Relaxed point defects in Ti7NbN8 (Fm-3m)

Each is one defect in a periodic cell, named by the atoms that it adds and removes. Nearby atoms may have rearranged, and its site needn't be the most stable one. Unless it was free, the lattice is the bulk crystal's, which may come from another functional.

One interstitial H atom (HN32Nb4Ti28), relaxed in r2SCAN with the lattice free:
65
Lattice="-0.0049 -0.0049 -8.5287 8.5287 -0.0049 0.0049 8.5287 -8.5385 -8.5287" pbc="T T T"
N 12.797 -8.54 -14.918
Ti 8.527 -6.422 -14.917
Nb 8.546 -8.527 -12.816
N 12.793 -6.45 -12.782
Ti 6.405 -6.399 -12.805
N 8.529 -6.364 -12.798
Ti 10.647 -6.422 -12.796
Ti 8.517 -4.287 -12.786
Ti 8.535 -6.399 -10.674
N 10.666 -6.413 -10.66
N 6.456 -6.348 -10.726
Ti 6.405 -4.268 -10.674
N 8.529 -4.275 -10.709
Ti 10.647 -4.277 -10.651
Ti 8.527 -2.156 -10.651
Ti 12.794 -6.434 -10.639
N 12.793 -4.292 -10.623
H 13.866 -7.471 -9.602
Nb 12.832 -8.505 -8.569
N 10.653 -8.535 -8.539
N 8.517 -6.445 -8.534
Ti 10.65 -6.386 -8.524
Ti 14.903 -6.434 -8.53
N 12.721 -6.302 -8.457
N 6.358 -4.287 -8.534
Nb 8.546 -4.257 -8.546
N 10.702 -4.271 -8.527
Ti 12.774 -4.27 -8.51
N 4.269 -2.15 -8.539
Ti 6.418 -2.153 -8.524
Ti 10.641 -2.163 -8.527
N 8.532 -2.101 -8.527
N 6.502 -0.082 -8.457
Ti 8.533 -0.029 -8.51
N 10.657 -6.404 -6.393
Ti 12.787 -6.386 -6.386
N 14.924 -6.413 -6.403
N 4.262 -4.266 -6.443
Ti 6.387 -4.272 -6.388
N 8.529 -4.275 -6.364
Ti 10.664 -4.268 -6.4
Ti 4.262 -2.158 -6.382
N 2.132 -2.137 -6.402
N 6.399 -2.146 -6.393
Ti 8.535 -2.14 -6.4
N 0.004 -0.008 -6.443
Ti 2.112 -0.008 -6.382
Ti 6.418 -0.016 -6.386
Nb 4.281 -4.252 -4.287
N 6.444 -4.27 -4.27
N 10.627 -4.275 -4.265
Ti 6.387 -2.151 -4.268
N 8.529 -2.176 -4.265
Ti 2.135 -2.135 -4.276
N 4.262 -2.097 -4.273
N 2.173 -0.008 -4.273
Ti 4.245 -0.024 -4.274
N 6.358 -0.005 -4.253
Ti 4.259 -2.148 -2.159
N 4.193 -0.077 -2.243
Ti 2.121 -0.011 -2.159
N 6.395 -2.132 -2.131
N 10.657 -2.146 -2.136
Ti 6.374 -0.004 -2.11
N 8.517 -0.005 -2.094

O in place of one N atom (N47Nb6OTi42), relaxed in r2SCAN:
96
Lattice="8.515 -4.2575 4.2575 8.515 4.2575 -4.2575 -4.2575 4.2575 8.515" pbc="T T T"
N 8.528 4.267 -2.172
Ti 4.262 2.129 -2.126
N 6.385 2.13 -2.127
Ti 8.509 2.138 -2.124
Ti 6.394 4.25 -2.123
N 2.093 0.006 0.006
Nb 4.258 0.007 0.016
N 6.426 0.003 0
N 10.605 0.001 0.003
N 14.934 -0.002 0.001
Ti 6.385 2.131 -0.008
N 8.516 2.092 0.001
Ti 10.646 2.127 0.013
N 4.246 2.163 0.009
N 12.775 2.169 0.001
Ti 4.25 4.25 0.007
N 6.347 4.256 0.002
Nb 8.517 4.268 -0.011
Ti 6.394 6.38 0.008
Ti 4.27 -2.124 2.134
Ti 8.504 -2.126 2.133
Ti 2.133 -0.102 2.124
Ti 6.376 -0.003 2.123
N 8.512 0.002 2.098
Ti 10.642 0.013 2.132
O 2.129 2.129 2.128
Ti 4.356 2.129 2.129
N 6.392 2.132 2.126
Ti 8.479 2.132 2.126
N 10.643 2.129 2.129
Ti 12.807 2.129 2.128
N 4.246 4.248 2.095
Ti 10.646 4.245 2.131
Ti 6.385 4.265 2.127
Ti 4.262 6.383 2.128
N 6.385 6.385 2.128
N 4.248 0.008 2.171
N 12.773 0 2.16
N 8.516 4.257 2.165
Ti 10.637 -2.127 4.155
N 2.162 0.008 4.249
N 4.248 2.086 4.249
Ti 10.642 2.125 4.245
N 0.013 2.172 4.248
Ti 8.516 -4.243 4.262
N 8.522 -2.164 4.268
Ti 6.391 -2.13 4.254
Ti 4.246 0.007 4.25
N 6.356 0.001 4.256
Nb 8.532 -0.01 4.267
N 10.686 -0.007 4.265
Ti 6.376 2.134 4.261
N 12.773 2.097 4.258
N 8.512 2.159 4.256
Nb 4.258 4.241 4.251
N 2.093 4.251 4.251
N 6.426 4.258 4.255
Ti 8.521 4.259 4.269
N 10.605 4.255 4.256
Ti 2.132 6.384 4.265
N 4.258 6.42 4.259
Ti 6.383 6.383 4.25
Ti 2.133 2.134 4.36
N 4.26 -0.001 6.346
N 8.516 4.258 6.349
N 6.38 -2.131 6.389
Ti 8.416 -2.134 6.391
Ti 6.391 0.003 6.387
N 8.522 -0.011 6.422
Ti 10.637 0.102 6.385
Ti -0.006 2.124 6.377
N 2.131 2.126 6.397
Ti 4.27 2.124 6.382
N 6.386 2.139 6.397
Ti 8.504 2.125 6.384
N 10.642 2.14 6.383
Ti -2.126 4.25 6.388
Ti 10.648 4.227 6.384
N 0 4.256 6.353
Ti 2.126 4.265 6.389
N 4.255 4.258 6.417
Ti 6.384 4.288 6.385
N 6.389 6.376 6.389
Nb 4.251 0.009 8.513
N 6.419 -0.001 8.517
Ti 8.516 -0.005 8.501
N -0.002 2.098 8.515
Ti 2.126 2.13 8.485
Ti 6.391 2.131 8.545
N 8.518 2.09 8.514
N 4.258 2.166 8.515
Ti 4.263 4.246 8.514
Nb 8.508 4.259 8.506
N 2.129 2.118 10.633
N 6.385 2.132 10.633
N 4.26 0.001 10.683
